Relaxed surfaces of NbCuF6 (R-3)

Miller indices refer to the conventional cell with roughly a = 5.2 Å, c = 14.1 Å. A slab's termination, or an adsorbate's site, needn't be the most stable one. Unless it was free, the lattice is the bulk crystal's, which may come from another functional.

A (01-12) slab (3 Cu, 18 F and 3 Nb atoms), relaxed in r2SCAN:
24
Lattice="5.1573 0 0 0 5.6153 0 0 0 25.9201" pbc="T T F"
F 0.538 0.755 7.331
F 4.067 2.509 8.619
F 3.488 5.48 8.674
Nb 5.058 0.915 9.073
Cu 2.511 3.737 9.227
F 0.819 4.895 9.549
F 1.426 1.998 9.55
F 4.465 1.089 10.908
F 3.33 3.922 11.208
F 1.683 0.123 12.413
F 1.055 3.084 12.419
Cu 0 1.318 12.96
Nb 2.579 4.126 12.96
F 3.475 2.514 13.508
F 4.102 5.168 13.501
F 1.827 4.329 14.712
F 0.693 1.547 15.012
F 3.731 0.638 16.37
F 4.338 3.356 16.371
Cu 2.646 4.514 16.694
Nb 0.099 1.721 16.847
F 1.669 2.771 17.246
F 1.09 0.128 17.301
F 4.619 1.881 18.589

A (2-1-16) slab (7 Cu, 42 F and 7 Nb atoms), relaxed in r2SCAN:
56
Lattice="7.6243 0 0 -3.4886 8.2233 0 0 0 28.1001" pbc="T T F"
F 0.093 3.616 7.182
F -0.339 6.298 7.467
F 5.526 4.508 8.449
Nb -0.174 4.822 8.572
F 1.737 5.184 8.734
Cu 3.63 4.722 8.871
F 3.117 2.689 9.235
F 4.126 0.162 9.265
F 0.073 3.306 9.795
F -0.559 5.843 10.167
F 1.657 0.758 10.354
Nb 3.482 1.342 10.556
Cu -0.321 1.494 10.594
F 5.264 2.062 10.744
F 4.123 5.255 10.884
F 3.237 7.779 11.027
F 3.778 0.03 11.931
F 2.908 2.569 11.949
F 1.729 5.712 12.023
Cu -0.312 6.255 12.251
Nb 3.511 6.369 12.329
F -2.305 6.971 12.57
F 0.013 1.755 12.713
F -0.934 4.29 12.689
F 3.81 4.95 13.58
F 2.87 7.518 13.722
F 5.187 2.3 13.806
Nb -0.647 2.96 14.05
Cu 3.165 2.96 14.05
F 1.143 3.62 14.294
F -0.028 6.625 14.378
F 2.52 0.97 14.52
F -0.361 1.63 15.411
F -1.307 4.165 15.387
F -2.478 7.172 15.53
Nb -0.669 7.774 15.771
Cu 3.154 7.888 15.849
F 4.601 0.208 16.077
F 3.422 3.351 16.151
F 2.552 5.89 16.169
F -0.396 6.364 17.073
F 2.207 0.664 17.216
F 1.066 3.858 17.356
Cu -0.973 4.426 17.506
Nb 2.848 4.578 17.544
F 4.673 5.162 17.746
F 6.889 0.076 17.933
F 6.257 2.614 18.305
F 2.204 5.758 18.835
F 3.213 3.23 18.865
Cu 2.7 1.197 19.229
F 4.593 0.735 19.366
Nb 6.504 1.098 19.528
F 0.804 1.412 19.651
F 3.18 7.845 20.633
F 6.237 2.304 20.918

A (11-26) slab (7 Cu, 42 F and 7 Nb atoms), relaxed in r2SCAN:
56
Lattice="7.6243 0 0 -3.4886 8.2233 0 0 0 29.0362" pbc="T T F"
F 1.413 4.359 7.297
F 0.966 2.096 8.8
F -0.632 4.272 9.017
Nb 1.283 3.903 9.093
F 3.205 3.553 9.166
F -1.938 7.322 9.2
Cu 5.11 3.878 9.393
F 1.681 5.76 9.56
F 4.757 5.425 10.823
F 3.584 7.857 10.846
F 5.756 2.498 10.906
F 1.111 3.636 11.008
Nb -2.229 7.229 11.037
Cu 1.606 7.124 11.058
F -0.424 6.589 11.275
F 1.885 0.795 11.363
F 4.821 0.484 12.359
F 3.659 2.939 12.52
Cu 1.6 2.409 12.691
F 2.325 5.878 12.653
Nb 5.44 2.267 12.794
F -2.486 6.991 12.946
F -0.375 1.66 13.009
F -1.586 4.056 13.139
F 1.332 3.882 14.165
F 0.155 6.322 14.227
F 2.273 1.159 14.388
Cu -1.871 5.675 14.518
Nb 1.941 5.675 14.518
F 5.098 1.968 14.648
F 3.728 5.029 14.809
F 2.551 7.468 14.872
F -2.155 7.294 15.897
F 0.122 1.467 16.027
F -1.255 4.36 16.09
Nb 1.931 0.86 16.243
Cu 5.771 0.718 16.345
F 1.558 5.473 16.383
F 3.713 0.188 16.516
F 2.551 2.643 16.677
F 5.486 2.332 17.673
F 4.307 4.762 17.762
Nb -1.512 4.121 17.999
Cu 2.277 4.226 17.978
F 2.772 7.715 18.028
F 1.616 0.629 18.131
F 0.299 3.494 18.19
F -0.874 5.926 18.213
F 2.202 5.591 19.476
Cu -1.227 7.472 19.643
F 5.821 4.028 19.836
Nb 2.6 7.448 19.943
F 0.678 7.798 19.87
F 4.515 7.079 20.019
F 6.406 1.031 20.236
F 2.47 6.992 21.739

A (10-14) slab (4 Cu, 24 F and 4 Nb atoms), relaxed in r2SCAN:
32
Lattice="5.1573 0 0 0 7.6243 0 0 0 26.5178" pbc="T T F"
F 4.235 7.439 7.302
F 1.615 0.368 8.083
F 0.4 5.69 8.888
Nb 5.149 7.612 8.905
F 4.704 1.895 8.958
Cu 0.053 3.786 9.198
F 3.585 7.129 9.94
F 1.84 3.177 10.227
F 0.857 0.212 10.635
F 4.186 4.134 11.057
Cu 2.545 7.319 11.766
F 3.298 1.7 11.921
F 1.887 5.27 11.893
Nb 2.615 3.493 11.963
F 1.039 2.868 12.863
F 4.265 6.65 12.871
F 3.471 3.816 13.646
F 1.54 7.598 13.654
F 4.438 1.142 14.596
F 0.692 5.196 14.625
Nb 5.121 6.973 14.554
Cu 0.034 3.146 14.751
F 3.55 6.332 15.46
F 1.722 2.629 15.883
F 0.739 7.289 16.291
F 4.15 3.337 16.578
Cu 2.525 6.68 17.32
F 3.032 0.946 17.56
Nb 2.587 2.854 17.613
F 2.179 4.776 17.63
F 0.964 2.473 18.434
F 3.501 3.027 19.216

A (11-20) slab (4 Cu, 24 F and 4 Nb atoms), relaxed in r2SCAN:
32
Lattice="5.6153 0 0 0.8787 7.5735 0 0 0 25.6369" pbc="T T F"
F 4.625 0.007 7.183
F 2.51 7.337 7.935
F 5.833 2.07 8.406
Nb 5.618 0.164 8.741
Cu 0.502 3.897 9.09
F 6.229 5.829 9.117
F 4.022 0.53 9.779
F 2.33 3.289 10.031
F 0.961 0.404 10.419
F 4.934 3.302 10.788
F 3.457 5.538 10.879
Cu 2.78 0.015 11.406
Nb 3.278 3.776 11.638
F 3.054 1.976 12.259
F 5.479 7.044 12.449
F 1.62 4.277 12.465
F 4.262 4.316 13.188
F 2.505 7.083 13.172
F 5.809 1.811 13.378
Nb 5.584 0.01 13.999
Cu 0.467 3.772 14.231
F 3.929 0.484 14.849
F 6.284 5.822 14.758
F 2.286 3.383 15.218
F 0.917 0.498 15.605
F 4.84 3.257 15.858
F 3.512 5.531 16.52
Cu 3.623 7.463 16.547
Nb 3.244 3.623 16.896
F 3.029 1.717 17.231
F 1.616 4.024 17.702
F 4.238 3.78 18.454
